Relaxed structures from a DFT study of an adatom of Au on the S face on free-standing monolayer WSSe (Janus 2H)

They can include metastable forms and reference structures, such as a clean host or a free molecule. Learned potentials proposed many of the starting structures, and made any amorphous part.

A slab (AuS36Se36W36, charge +1), relaxed in HSE06:
109
Lattice="19.3317 0 0 -9.6658 16.7417 0 0 0 19" pbc="T T F"
Se -0.003 1.867 6.796
Se 3.225 1.867 6.797
Se 6.444 1.86 6.795
Se 9.666 1.861 6.787
Se 12.888 1.861 6.787
Se 16.11 1.86 6.795
Se 8.056 4.65 6.788
Se 14.498 4.65 6.787
Se -1.613 4.653 6.79
Se 1.611 4.651 6.793
Se 4.835 4.652 6.791
Se 11.277 4.65 6.786
Se -3.222 7.44 6.786
Se 0 7.441 6.786
Se 3.223 7.441 6.786
Se 6.445 7.44 6.787
Se 9.667 7.44 6.788
Se 12.887 7.44 6.787
Se -4.832 10.228 6.791
Se -1.61 10.23 6.786
Se 1.611 10.231 6.785
Se 4.833 10.231 6.786
Se 8.054 10.228 6.791
Se 11.277 10.231 6.795
Se -6.439 13.015 6.797
Se -3.221 13.021 6.793
Se 0.001 13.021 6.786
Se 3.222 13.021 6.786
Se 6.443 13.021 6.793
Se 9.662 13.015 6.798
Se -8.054 15.811 6.826
Se -4.825 15.811 6.797
Se -1.608 15.812 6.791
Se 1.611 15.812 6.786
Se 4.83 15.812 6.79
Se 8.047 15.811 6.796
W 3.25 0.016 8.498
W 9.669 0.001 8.483
W 12.885 0.001 8.483
W 19.304 0.016 8.497
W -1.613 2.797 8.491
W 1.611 2.793 8.492
W 4.835 2.797 8.491
W 8.057 2.791 8.485
W 11.277 2.791 8.482
W 14.497 2.791 8.484
W -3.224 5.582 8.483
W -0.001 5.584 8.484
W 3.224 5.584 8.484
W 6.447 5.582 8.483
W 9.667 5.58 8.482
W 12.887 5.58 8.482
W -4.833 8.368 8.483
W -1.611 8.371 8.481
W 1.611 8.371 8.48
W 4.833 8.371 8.481
W 8.055 8.368 8.483
W 11.277 8.368 8.485
W -6.438 11.156 8.491
W -3.22 11.158 8.484
W 0.001 11.161 8.48
W 3.222 11.161 8.48
W 6.442 11.158 8.484
W 9.661 11.156 8.492
W -4.83 13.95 8.493
W 11.277 13.919 8.499
W -1.607 13.951 8.484
W 1.611 13.951 8.481
W 4.83 13.951 8.484
W 8.052 13.95 8.493
W -3.214 16.74 8.491
W 6.437 16.74 8.491
S -0.007 1.876 10.019
S 3.229 1.876 10.019
S 6.45 1.864 10.014
S 9.669 1.861 10.01
S 12.885 1.861 10.01
S 16.104 1.864 10.013
S -1.614 4.66 10.012
S 1.611 4.659 10.012
S 4.837 4.66 10.012
S 8.058 4.652 10.01
S 11.277 4.65 10.008
S 14.497 4.652 10.01
S -3.221 7.441 10.009
S 0 7.444 10.008
S 3.222 7.444 10.008
S 6.444 7.441 10.009
S 9.666 7.438 10.01
S 12.888 7.438 10.01
S -4.826 10.223 10.012
S -1.608 10.229 10.008
S 1.611 10.231 10.006
S 4.83 10.229 10.009
S 8.048 10.223 10.012
S 11.277 10.224 10.014
S -6.433 13.007 10.02
S -3.213 13.016 10.012
S 0.003 13.019 10.008
S 3.219 13.019 10.008
S 6.436 13.017 10.012
S 9.656 13.008 10.02
S -8.055 15.812 9.955
S -4.815 15.809 10.02
S -1.6 15.81 10.012
S 1.611 15.811 10.009
S 4.823 15.81 10.012
S 8.038 15.81 10.019
Au -8.061 15.818 12.215

A slab (AuS36Se36W36, net moment 1 μB), relaxed in HSE06:
109
Lattice="19.3317 0 0 -9.6658 16.7417 0 0 0 19" pbc="T T F"
Se 0 1.875 6.699
Se 3.222 1.877 6.698
Se 6.444 1.877 6.697
Se 9.666 1.877 6.697
Se 12.888 1.877 6.697
Se 16.11 1.877 6.698
Se -1.611 4.667 6.698
Se 1.611 4.667 6.698
Se 4.833 4.667 6.697
Se 8.055 4.667 6.697
Se 11.277 4.667 6.697
Se 14.499 4.667 6.697
Se -3.222 7.458 6.698
Se 0 7.457 6.698
Se 3.222 7.458 6.698
Se 6.444 7.457 6.698
Se 9.666 7.457 6.699
Se 12.888 7.457 6.698
Se -4.834 10.248 6.699
Se -1.611 10.248 6.698
Se 1.611 10.248 6.698
Se 4.834 10.248 6.699
Se 8.056 10.247 6.7
Se 11.276 10.247 6.7
Se -6.444 13.038 6.7
Se -3.222 13.038 6.698
Se 0 13.038 6.697
Se 3.222 13.038 6.698
Se 6.444 13.038 6.699
Se 9.666 13.038 6.699
Se -8.054 15.828 6.699
Se -4.833 15.828 6.698
Se -1.611 15.828 6.697
Se 1.611 15.828 6.697
Se 4.833 15.828 6.698
Se 8.054 15.828 6.699
W 0 0.016 8.394
W 3.224 0.018 8.392
W 6.445 0.017 8.391
W 9.666 0.017 8.39
W 12.887 0.017 8.391
W 16.108 0.018 8.392
W -1.611 2.807 8.392
W 1.611 2.807 8.392
W 4.833 2.807 8.391
W 8.055 2.807 8.39
W 11.277 2.807 8.39
W 14.499 2.807 8.391
W -3.222 5.597 8.391
W 0 5.597 8.391
W 3.222 5.597 8.391
W 6.444 5.597 8.391
W 9.666 5.596 8.391
W 12.888 5.597 8.391
W -4.833 8.387 8.392
W -1.611 8.387 8.391
W 1.611 8.387 8.391
W 4.833 8.387 8.392
W 8.055 8.385 8.393
W 11.277 8.385 8.393
W -6.445 11.178 8.394
W -3.222 11.178 8.392
W 0 11.178 8.391
W 3.222 11.178 8.392
W 6.445 11.178 8.394
W 9.666 11.176 8.395
W -8.054 13.969 8.394
W -4.831 13.969 8.392
W -1.611 13.968 8.391
W 1.611 13.968 8.391
W 4.831 13.969 8.392
W 8.054 13.969 8.394
S 0 1.877 9.918
S 3.223 1.878 9.918
S 6.444 1.877 9.917
S 9.666 1.877 9.917
S 12.887 1.877 9.917
S 16.109 1.878 9.918
S -1.611 4.667 9.917
S 1.611 4.667 9.917
S 4.833 4.667 9.917
S 8.055 4.666 9.917
S 11.277 4.666 9.917
S 14.499 4.667 9.917
S -3.222 7.457 9.918
S 0 7.457 9.917
S 3.222 7.457 9.918
S 6.443 7.456 9.918
S 9.666 7.455 9.919
S 12.889 7.456 9.918
S -4.832 10.247 9.919
S -1.611 10.248 9.918
S 1.611 10.248 9.918
S 4.832 10.247 9.919
S 8.054 10.244 9.921
S 11.278 10.244 9.921
S -6.441 13.039 9.921
S -3.22 13.038 9.918
S 0 13.038 9.917
S 3.221 13.038 9.918
S 6.441 13.039 9.921
S 9.666 13.039 9.909
S -8.053 15.831 9.921
S -4.831 15.829 9.918
S -1.61 15.828 9.917
S 1.611 15.828 9.917
S 4.831 15.829 9.918
S 8.053 15.831 9.921
Au 9.664 13.082 12.303

A slab (AuS36Se36W36, net moment 1 μB), relaxed in HSE06:
109
Lattice="19.3317 0 0 -9.6658 16.7417 0 0 0 19" pbc="T T F"
Se 0 1.859 6.699
Se 3.222 1.86 6.697
Se 6.444 1.86 6.696
Se 9.666 1.86 6.696
Se 12.888 1.86 6.698
Se 16.109 1.859 6.699
Se -1.611 4.648 6.698
Se 1.611 4.65 6.697
Se 4.833 4.65 6.696
Se 14.499 4.65 6.697
Se 8.055 4.65 6.696
Se 11.277 4.65 6.696
Se -3.222 7.44 6.697
Se 0 7.44 6.697
Se 3.222 7.44 6.696
Se 6.444 7.44 6.696
Se 9.666 7.44 6.696
Se 12.888 7.44 6.696
Se -4.833 10.231 6.697
Se -1.611 10.231 6.697
Se 1.611 10.231 6.697
Se 4.833 10.231 6.697
Se 8.055 10.23 6.698
Se 11.277 10.231 6.697
Se -6.445 13.022 6.698
Se -3.222 13.021 6.697
Se 0 13.021 6.697
Se 3.223 13.022 6.698
Se 6.445 13.021 6.699
Se 9.665 13.021 6.699
Se -8.055 15.812 6.699
Se -4.833 15.811 6.697
Se -1.611 15.811 6.696
Se 1.611 15.811 6.697
Se 4.833 15.812 6.699
Se 8.055 15.811 6.699
W 0.001 0 8.393
W 3.224 0 8.391
W 6.444 0 8.39
W 9.666 0 8.39
W 12.886 0 8.392
W 16.109 0 8.394
W -1.611 2.789 8.393
W 1.612 2.791 8.391
W 4.834 2.79 8.39
W 8.055 2.79 8.389
W 11.276 2.79 8.39
W 14.497 2.791 8.392
W -3.222 5.58 8.391
W 0 5.58 8.391
W 3.222 5.58 8.39
W 6.444 5.58 8.389
W 9.666 5.58 8.389
W 12.888 5.58 8.39
W -4.833 8.37 8.39
W -1.611 8.37 8.39
W 1.611 8.37 8.39
W 4.833 8.37 8.39
W 8.055 8.37 8.39
W 11.277 8.37 8.39
W -6.444 11.161 8.391
W -3.222 11.161 8.39
W 0 11.161 8.39
W 3.222 11.16 8.391
W 6.444 11.158 8.392
W 9.666 11.159 8.392
W 8.055 13.95 8.394
W -8.055 13.952 8.393
W -4.833 13.951 8.391
W -1.611 13.951 8.39
W 1.611 13.951 8.391
W 4.834 13.951 8.393
S 0.002 1.862 9.92
S 3.224 1.861 9.917
S 6.444 1.86 9.916
S 9.665 1.86 9.916
S 12.886 1.861 9.918
S 16.108 1.863 9.92
S 8.055 4.65 9.916
S -1.611 4.651 9.918
S 1.612 4.651 9.917
S 4.833 4.65 9.916
S 11.276 4.65 9.916
S 14.498 4.651 9.917
S -3.222 7.441 9.917
S 0 7.44 9.917
S 3.222 7.44 9.916
S 6.444 7.44 9.916
S 9.666 7.44 9.916
S 12.888 7.44 9.916
S -4.833 10.23 9.917
S -1.611 10.231 9.916
S 1.611 10.23 9.917
S 4.832 10.229 9.917
S 8.055 10.228 9.918
S 11.278 10.229 9.917
S -6.443 13.021 9.918
S -3.222 13.021 9.917
S 0 13.021 9.917
S 3.221 13.02 9.918
S 6.442 13.017 9.92
S 9.667 13.018 9.92
S -8.051 15.812 9.92
S -4.831 15.811 9.917
S -1.611 15.811 9.916
S 1.609 15.811 9.917
S 4.829 15.812 9.92
S 8.055 15.812 9.909
Au 8.072 15.836 12.304

A slab (AuS36Se36W36, charge +1), relaxed in rev-vdW-DF2:
109
Lattice="19.4273 0 0 -9.7137 16.8245 0 0 0 19" pbc="T T F"
Se 0.004 1.877 6.789
Se 3.238 1.87 6.79
Se 6.476 1.871 6.781
Se 9.714 1.87 6.781
Se 12.952 1.87 6.788
Se 16.187 1.879 6.787
Se -1.619 4.675 6.787
Se 1.621 4.676 6.785
Se 4.858 4.673 6.781
Se 8.095 4.673 6.78
Se 11.331 4.673 6.781
Se 14.568 4.677 6.784
Se -3.238 7.478 6.78
Se 0 7.477 6.78
Se 3.238 7.477 6.78
Se 6.476 7.477 6.781
Se 9.713 7.476 6.781
Se 12.951 7.477 6.78
Se -4.856 10.281 6.78
Se -1.619 10.282 6.779
Se 1.618 10.281 6.779
Se 4.855 10.278 6.783
Se 8.095 10.281 6.788
Se 11.334 10.278 6.784
Se -6.473 13.085 6.787
Se -3.237 13.086 6.78
Se 0 13.086 6.78
Se 3.236 13.085 6.785
Se 6.47 13.078 6.786
Se 9.721 13.077 6.787
Se -8.085 15.887 6.788
Se -4.853 15.89 6.785
Se -1.619 15.891 6.78
Se 1.616 15.891 6.783
Se 4.849 15.888 6.787
Se 8.096 15.89 6.81
W 0.029 0.016 8.509
W 6.479 0.002 8.498
W 9.711 0.002 8.498
W 16.162 0.017 8.508
W -1.619 2.807 8.507
W 1.621 2.811 8.507
W 4.859 2.805 8.5
W 8.095 2.805 8.497
W 11.331 2.805 8.499
W 14.569 2.812 8.505
W -3.24 5.611 8.499
W 0.001 5.611 8.499
W 3.241 5.61 8.498
W 6.476 5.608 8.497
W 9.713 5.607 8.496
W 12.948 5.61 8.497
W -4.857 8.412 8.496
W -1.619 8.413 8.495
W 1.619 8.412 8.496
W 4.857 8.409 8.497
W 8.094 8.409 8.499
W 11.332 8.408 8.498
W -6.474 11.213 8.499
W -3.237 11.216 8.495
W 0 11.216 8.495
W 3.236 11.214 8.498
W 6.47 11.211 8.504
W 9.72 11.21 8.505
W -8.092 14.018 8.507
W -4.853 14.02 8.5
W -1.619 14.021 8.496
W 1.616 14.021 8.499
W 4.855 14.018 8.505
W 8.095 13.987 8.507
W -6.469 16.823 8.507
W 3.231 16.823 8.505
S 0.006 1.883 10.048
S 3.244 1.873 10.045
S 6.479 1.871 10.041
S 9.711 1.871 10.04
S 12.947 1.873 10.043
S 16.183 1.883 10.047
S -1.619 4.682 10.042
S 1.622 4.683 10.042
S 4.859 4.675 10.041
S 8.095 4.673 10.039
S 11.33 4.675 10.04
S 14.566 4.683 10.042
S -3.238 7.481 10.039
S 0 7.481 10.039
S 3.238 7.478 10.039
S 6.475 7.475 10.04
S 9.714 7.474 10.04
S 12.952 7.478 10.039
S -4.853 10.28 10.039
S -1.619 10.282 10.037
S 1.616 10.28 10.039
S 4.85 10.274 10.041
S 8.094 10.275 10.043
S 11.339 10.273 10.042
S -6.468 13.081 10.043
S -3.234 13.084 10.039
S -0.002 13.084 10.039
S 3.231 13.082 10.041
S 6.467 13.073 10.046
S 9.722 13.072 10.047
S -8.079 15.887 10.048
S -4.846 15.888 10.042
S -1.619 15.89 10.04
S 1.609 15.888 10.041
S 4.843 15.888 10.045
S 8.095 15.888 9.96
Au 8.095 15.886 12.221

A slab (AuS36Se36W36, charge -1), relaxed in HSE06:
109
Lattice="19.3317 0 0 -9.6658 16.7417 0 0 0 19" pbc="T T F"
Se -0.014 1.863 6.772
Se 3.207 1.859 6.782
Se 6.429 1.863 6.772
Se 9.651 1.869 6.771
Se 12.873 1.868 6.77
Se 16.096 1.869 6.771
Se -1.623 4.659 6.772
Se 1.598 4.652 6.779
Se 4.816 4.652 6.779
Se 8.038 4.659 6.772
Se 11.262 4.659 6.77
Se 14.485 4.659 6.77
Se -0.014 7.45 6.777
Se 3.207 7.448 6.779
Se 6.429 7.45 6.777
Se 12.873 7.449 6.771
Se -3.235 7.451 6.772
Se 9.65 7.451 6.772
Se -4.852 10.243 6.772
Se -1.631 10.245 6.779
Se 1.595 10.24 6.779
Se 4.82 10.24 6.779
Se 8.045 10.245 6.779
Se 11.267 10.242 6.772
Se -6.458 13.047 6.768
Se -3.245 13.035 6.782
Se -0.022 13.031 6.779
Se 3.207 13.029 6.777
Se 6.437 13.032 6.779
Se 9.66 13.035 6.781
Se -8.054 15.811 6.768
Se -4.863 15.811 6.769
Se -1.631 15.823 6.772
Se 1.595 15.818 6.772
Se 4.819 15.818 6.772
Se 8.045 15.823 6.772
W -0.002 0.001 8.457
W 6.417 0.002 8.458
W 9.652 0.009 8.464
W 12.873 0.008 8.464
W 16.094 0.009 8.464
W 1.592 2.791 8.471
W 4.822 2.791 8.471
W 8.041 2.799 8.464
W 11.263 2.799 8.463
W 14.483 2.799 8.463
W 17.705 2.799 8.464
W -0.014 5.588 8.468
W 3.207 5.587 8.472
W 6.429 5.588 8.469
W 9.651 5.589 8.464
W 12.873 5.588 8.463
W 16.096 5.589 8.464
W -1.627 8.38 8.468
W 1.596 8.379 8.471
W 4.819 8.379 8.471
W 8.041 8.38 8.468
W 11.262 8.378 8.464
W 14.484 8.378 8.464
W -6.459 11.184 8.457
W -3.245 11.169 8.471
W -0.017 11.171 8.472
W 3.207 11.17 8.471
W 6.431 11.171 8.472
W 9.66 11.17 8.471
W -8.054 13.968 8.485
W -4.863 13.968 8.485
W -1.63 13.968 8.471
W 1.595 13.96 8.469
W 4.82 13.96 8.469
W 8.045 13.968 8.471
W -6.458 16.733 8.485
S -0.019 1.859 9.994
S 3.207 1.866 10.002
S 6.434 1.859 9.994
S 9.652 1.869 9.988
S 12.873 1.869 9.989
S 16.094 1.869 9.988
S -1.626 4.657 9.993
S 1.595 4.654 9.995
S 4.82 4.654 9.995
S 8.041 4.657 9.992
S 11.263 4.659 9.989
S 14.484 4.659 9.989
S -3.238 7.449 9.993
S -0.016 7.448 9.995
S 3.207 7.448 9.997
S 6.431 7.448 9.995
S 9.653 7.449 9.993
S 12.873 7.447 9.988
S -4.858 10.24 9.994
S -1.631 10.241 9.995
S 1.596 10.24 9.997
S 4.819 10.24 9.997
S 8.046 10.241 9.995
S 11.273 10.24 9.994
S -3.239 13.031 10.001
S -0.018 13.033 9.995
S 3.207 13.031 9.995
S 6.433 13.034 9.995
S 9.654 13.031 10.001
S -6.458 13.056 10.031
S -8.046 15.807 10.03
S -4.87 15.807 10.03
S -1.631 15.829 9.994
S 1.595 15.822 9.993
S 4.819 15.822 9.993
S 8.046 15.829 9.994
Au -6.464 14.895 12.232

A slab (AuS36Se36W36, net moment 1 μB), relaxed in rev-vdW-DF2:
109
Lattice="19.4273 0 0 -9.7137 16.8245 0 0 0 19" pbc="T T F"
Se 0 1.871 6.712
Se 3.24 1.871 6.712
Se 6.477 1.87 6.715
Se 9.715 1.869 6.714
Se 12.952 1.869 6.714
Se 16.189 1.87 6.714
Se -1.619 4.674 6.714
Se 1.62 4.673 6.715
Se 4.858 4.674 6.714
Se 8.096 4.673 6.714
Se 11.333 4.673 6.714
Se 14.571 4.673 6.714
Se -3.237 7.477 6.715
Se 0.001 7.477 6.715
Se 3.238 7.477 6.715
Se 6.476 7.477 6.715
Se 9.714 7.477 6.714
Se 12.952 7.477 6.714
Se -4.856 10.281 6.714
Se -1.618 10.282 6.715
Se 1.62 10.281 6.716
Se 4.857 10.281 6.715
Se 8.095 10.281 6.714
Se 11.333 10.28 6.715
Se -6.474 13.084 6.712
Se -3.238 13.086 6.716
Se 0 13.085 6.715
Se 3.239 13.085 6.715
Se 6.477 13.086 6.715
Se 9.714 13.084 6.712
Se -8.094 15.89 6.703
Se -4.854 15.89 6.712
Se -1.617 15.889 6.714
Se 1.62 15.889 6.715
Se 4.856 15.889 6.714
Se 8.093 15.89 6.712
W 0 0 8.425
W 3.239 0 8.425
W 6.479 0 8.429
W 9.715 0 8.43
W 12.952 0 8.429
W 16.188 0 8.429
W -1.62 2.805 8.429
W 1.62 2.802 8.43
W 4.859 2.805 8.429
W 8.096 2.804 8.429
W 11.333 2.804 8.429
W 14.571 2.804 8.429
W -3.238 5.608 8.429
W 0 5.607 8.43
W 3.239 5.607 8.43
W 6.477 5.608 8.43
W 9.714 5.608 8.429
W 12.952 5.608 8.429
W -4.856 8.412 8.43
W -1.618 8.412 8.43
W 1.62 8.412 8.43
W 4.858 8.412 8.43
W 8.095 8.412 8.43
W 11.333 8.411 8.429
W -6.475 11.214 8.429
W -3.238 11.216 8.43
W 0.001 11.216 8.43
W 3.239 11.216 8.43
W 6.477 11.216 8.43
W 9.714 11.214 8.429
W -8.094 14.019 8.425
W -4.858 14.021 8.43
W -1.619 14.021 8.43
W 1.62 14.02 8.43
W 4.858 14.021 8.43
W 8.097 14.021 8.43
S -8.095 15.89 9.943
S -0.001 1.869 9.971
S 3.24 1.869 9.971
S 6.477 1.87 9.971
S 9.715 1.869 9.971
S 12.952 1.869 9.971
S 16.189 1.87 9.971
S -1.619 4.674 9.971
S 1.62 4.672 9.971
S 4.858 4.674 9.972
S 8.096 4.673 9.971
S 11.333 4.673 9.971
S 14.571 4.673 9.971
S -3.237 7.477 9.971
S 0.001 7.477 9.972
S 3.239 7.477 9.972
S 6.477 7.477 9.971
S 9.714 7.477 9.971
S 12.952 7.477 9.971
S -4.856 10.281 9.972
S -1.619 10.281 9.972
S 1.62 10.281 9.972
S 4.858 10.281 9.972
S 8.095 10.281 9.972
S 11.333 10.28 9.971
S -6.476 13.084 9.971
S -3.238 13.086 9.971
S 0 13.086 9.972
S 3.239 13.086 9.972
S 6.478 13.086 9.971
S 9.715 13.084 9.971
S -4.855 15.891 9.971
S -1.618 15.89 9.972
S 1.62 15.89 9.971
S 4.857 15.89 9.971
S 8.094 15.891 9.971
Au -8.119 15.901 12.297

A slab (AuS36Se36W36, charge -1), relaxed in rev-vdW-DF2:
109
Lattice="19.4273 0 0 -9.7137 16.8245 0 0 0 19" pbc="T T F"
Se 0 1.86 6.796
Se 3.237 1.866 6.788
Se 6.476 1.869 6.789
Se 9.714 1.869 6.788
Se 12.952 1.869 6.789
Se 16.19 1.866 6.788
Se -1.616 4.667 6.797
Se 1.617 4.667 6.797
Se 4.854 4.674 6.79
Se 8.094 4.674 6.788
Se 11.333 4.674 6.788
Se 14.573 4.674 6.79
Se -3.237 7.478 6.796
Se 0 7.477 6.797
Se 3.237 7.478 6.796
Se 6.474 7.479 6.79
Se 9.714 7.478 6.789
Se 12.954 7.479 6.79
Se -4.861 10.287 6.797
Se -1.62 10.282 6.797
Se 1.62 10.282 6.797
Se 4.861 10.287 6.797
Se 8.098 10.284 6.788
Se 11.33 10.284 6.788
Se -6.484 13.09 6.796
Se -3.244 13.087 6.797
Se 0 13.085 6.796
Se 3.244 13.087 6.797
Se 6.484 13.09 6.796
Se 9.714 13.101 6.781
Se -8.108 15.882 6.781
Se -4.86 15.891 6.788
Se -1.619 15.887 6.79
Se 1.619 15.887 6.79
Se 4.86 15.891 6.788
Se 8.108 15.882 6.782
W 6.477 0 8.502
W 9.714 -0.001 8.504
W 12.95 0 8.502
W 1.623 2.796 8.509
W 4.858 2.805 8.502
W 8.095 2.804 8.502
W 11.332 2.804 8.502
W 14.57 2.805 8.502
W 17.805 2.796 8.509
W -3.237 5.607 8.508
W 0 5.606 8.511
W 3.237 5.607 8.508
W 6.475 5.609 8.503
W 9.714 5.608 8.502
W 12.952 5.609 8.504
W -4.858 8.413 8.508
W -1.619 8.412 8.511
W 1.619 8.412 8.511
W 4.858 8.413 8.508
W 8.094 8.411 8.502
W 11.333 8.411 8.502
W -3.239 11.217 8.511
W 0 11.216 8.511
W 3.24 11.217 8.511
W 6.484 11.217 8.509
W 9.714 11.229 8.492
W 12.943 11.217 8.509
W -4.862 14.027 8.509
W -1.62 14.021 8.508
W 1.62 14.021 8.508
W 4.862 14.027 8.509
W 8.11 14.029 8.519
W 11.318 14.029 8.519
W -6.487 16.818 8.492
W 6.487 16.818 8.493
W 9.714 16.807 8.519
S 3.242 1.859 10.046
S 6.476 1.87 10.042
S 9.714 1.87 10.044
S 12.951 1.87 10.042
S 16.185 1.859 10.046
S -1.62 4.668 10.049
S 1.62 4.668 10.049
S 4.857 4.672 10.047
S 8.095 4.673 10.044
S 11.332 4.673 10.044
S 14.57 4.672 10.047
S -3.239 7.477 10.05
S 3.239 7.477 10.049
S 6.478 7.478 10.047
S 9.714 7.477 10.042
S 12.95 7.478 10.047
S -4.862 10.284 10.049
S 4.862 10.284 10.049
S 8.106 10.283 10.046
S 11.322 10.283 10.046
S -3.242 13.09 10.049
S 0 13.087 10.05
S 3.242 13.089 10.049
S -4.864 15.899 10.046
S -1.62 15.891 10.047
S 1.62 15.891 10.047
S 4.864 15.898 10.046
S 0 1.864 10.055
S 0 7.477 10.053
S -1.62 10.282 10.053
S 1.62 10.282 10.053
S -6.481 13.089 10.055
S 6.481 13.088 10.055
S 9.714 13.11 10.079
S -8.116 15.877 10.079
S 8.115 15.878 10.079
Au 9.724 14.955 12.219
